Relaxed structures: P4/mmm CoPt(101) on P21/c La2SiO5(010)

5 cells of CoPt(101) on 1 of La2SiO5(010), with [12-1] along [001]; the film is strained by +1.6% and −0.7% in the plane and −0.5% along its normal. The learned potential PET-MAD placed the film on the substrate, for up to three pairs of terminations. DFT then relaxed up to 6 Å on each side of the interface, with the rest of the substrate held and the rest of the film rigid, and the same atoms of each slab alone.

The interface (30 Co, 20 La, 50 O, 30 Pt and 10 Si atoms), relaxed in r2SCAN+rVV10:
140
Lattice="7.0117 0 0 -2.962 8.7938 0 0 0 44.8" pbc="T T F"
O -0.28 3.738 6.897
O -0.182 1.078 7.684
O 1.026 7.808 7.693
La -1.102 8.633 7.741
La 0.918 5.48 7.944
Si -0.38 2.646 8.051
O -1.247 6.298 8.129
O 3.266 5.423 8.481
O 5.292 2.623 9.05
O 0.806 3.132 9.109
Si 4.555 6.111 9.199
La 5.159 0.142 9.376
O 2.796 0.94 9.498
O 4.349 7.703 9.611
La 3.096 3.392 9.89
O 4.907 5.214 10.499
O 1.329 5.254 10.535
La -0.475 3.397 11.257
La 1.575 0.075 11.441
O 6.346 0.999 11.418
O 0.948 7.767 11.393
Si 1.122 6.204 11.815
O 1.717 2.571 11.869
O 4.192 3.191 12.133
O -0.131 5.59 12.673
O 2.348 6.218 12.923
Si 2.915 2.626 12.977
O -2.303 7.8 13.341
La 2.444 8.693 13.327
O 3.111 1.05 13.386
La 4.545 5.372 13.547
O 2.676 3.582 14.248
O -0.83 3.582 14.287
La 1.04 5.372 14.988
O 6.617 1.05 15.15
O 1.203 7.8 15.195
La -1.062 8.693 15.208
Si -0.591 2.626 15.558
O -1.158 6.218 15.613
O 3.375 5.59 15.862
O 0.674 3.204 16.424
O 5.208 2.575 16.674
Si 4.641 6.167 16.728
La 5.111 0.101 17.078
O 2.846 0.994 17.091
O -2.568 7.744 17.137
La 3.01 3.422 17.298
O 1.373 5.212 18.038
O 4.879 5.212 17.999
La -0.496 3.422 18.739
O 6.352 0.994 18.945
O 0.938 7.744 18.9
La 1.605 0.101 18.959
Si 1.135 6.167 19.309
O 1.702 2.575 19.363
O 4.18 3.204 19.613
O -0.151 5.634 20.149
O 2.343 6.219 20.417
Si 2.921 2.606 20.474
La 2.465 8.712 20.838
O 3.109 1.04 20.905
O -2.299 7.784 20.859
La 4.536 5.369 21.009
O -0.741 3.574 21.609
O 2.708 3.571 21.741
La 0.991 5.383 22.385
O -0.252 1.099 22.593
O 1.227 7.831 22.753
La -1.068 8.651 22.824
Si -0.53 2.686 22.944
O -1.208 6.137 23.133
O 3.285 5.569 23.322
O 5.127 2.549 23.842
O 0.708 3.346 23.779
Si 4.536 6.184 24.178
La 5.22 0.21 24.505
La 3.031 3.319 24.476
O 4.321 7.758 24.464
O 2.889 0.93 24.747
O 4.635 5.221 25.484
Co 2.655 0.757 26.676
Co 0.585 2.644 27.128
Co -1.297 4.384 27.064
Pt 1.228 5.168 27.137
Pt 5.163 1.645 27.23
Co 3.74 6.089 27.161
Pt -0.705 6.987 27.185
Pt -2.78 8.672 27.158
Co 1.782 7.802 27.275
Pt 3.056 3.227 27.377
Pt 1.353 1.246 29.197
Co 5.855 0.315 29.333
Pt -0.701 2.977 29.321
Pt 4.316 4.713 29.286
Co -0.184 5.596 29.315
Pt 2.316 6.449 29.349
Co -2.167 7.38 29.322
Pt 0.329 8.257 29.318
Co 1.759 3.92 29.421
Co 3.884 2.073 29.462
Co -0.2 1.487 31.437
Co -1.198 8.543 31.436
Pt 4.276 0.589 31.501
Pt 2.263 2.348 31.482
Co 4.789 3.264 31.482
Pt 0.275 4.123 31.506
Co 2.816 5.005 31.478
Pt -1.7 5.894 31.469
Co 0.803 6.784 31.472
Pt 3.315 7.64 31.486
Pt 0.264 0.03 33.636
Co 2.772 0.909 33.636
Pt 5.281 1.788 33.636
Co 0.778 2.668 33.636
Pt 3.286 3.547 33.636
Co -1.217 4.427 33.636
Pt 1.291 5.306 33.636
Co 3.8 6.185 33.636
Pt -0.703 7.065 33.636
Co 1.805 7.944 33.636
Co 5.799 0.351 35.793
Pt 1.296 1.23 35.793
Co 3.804 2.11 35.793
Pt -0.699 2.989 35.793
Co 1.809 3.869 35.793
Pt 4.318 4.748 35.793
Co -0.185 5.627 35.793
Pt 2.323 6.507 35.793
Co -2.18 7.386 35.793
Pt 0.328 8.266 35.793
Pt 4.322 0.672 37.95
Co -0.181 1.552 37.95
Pt 2.327 2.431 37.95
Co 4.836 3.311 37.95
Pt 0.333 4.19 37.95
Co 2.841 5.069 37.95
Pt -1.662 5.949 37.95
Co 0.846 6.828 37.95
Pt 3.355 7.708 37.95
Co -1.148 8.587 37.95

The strained slab of P4/mmm CoPt(101) alone (30 Co and 30 Pt atoms), relaxed in r2SCAN+rVV10:
60
Lattice="7.0117 0 0 -2.962 8.7938 0 0 0 24" pbc="T T F"
Pt 5.247 1.721 6.599
Pt 3.252 3.48 6.599
Pt 1.257 5.239 6.599
Pt -0.737 6.997 6.599
Pt -2.732 8.756 6.599
Co 2.773 0.909 6.663
Co 0.778 2.667 6.663
Co -1.217 4.426 6.663
Co 3.8 6.185 6.663
Co 1.805 7.944 6.663
Co 5.824 0.349 8.752
Pt 1.303 1.21 8.765
Co 3.829 2.108 8.752
Pt -0.691 2.969 8.765
Co 1.835 3.866 8.752
Pt 4.325 4.728 8.765
Co -0.16 5.625 8.752
Pt 2.331 6.487 8.765
Co -2.155 7.384 8.752
Pt 0.336 8.245 8.765
Pt 4.309 0.636 10.921
Co -0.186 1.522 10.919
Pt 2.314 2.395 10.921
Co 4.831 3.281 10.919
Pt 0.319 4.154 10.921
Co 2.836 5.04 10.919
Pt -1.676 5.912 10.921
Co 0.842 6.798 10.919
Pt 3.341 7.671 10.921
Co -1.153 8.557 10.919
Pt 0.314 0.069 13.079
Co 2.823 0.948 13.079
Pt 5.331 1.828 13.079
Co 0.828 2.707 13.079
Pt 3.336 3.586 13.079
Co -1.167 4.466 13.079
Pt 1.342 5.345 13.079
Co 3.85 6.225 13.079
Pt -0.653 7.104 13.079
Co 1.855 7.983 13.079
Co 5.849 0.39 15.236
Pt 1.346 1.27 15.236
Co 3.854 2.149 15.236
Pt -0.649 3.028 15.236
Co 1.86 3.908 15.236
Pt 4.368 4.787 15.236
Co -0.135 5.667 15.236
Pt 2.373 6.546 15.236
Co -2.13 7.425 15.236
Pt 0.379 8.305 15.236
Pt 4.372 0.712 17.393
Co -0.131 1.591 17.393
Pt 2.378 2.47 17.393
Co 4.886 3.35 17.393
Pt 0.383 4.229 17.393
Co 2.891 5.109 17.393
Pt -1.612 5.988 17.393
Co 0.897 6.867 17.393
Pt 3.405 7.747 17.393
Co -1.098 8.626 17.393
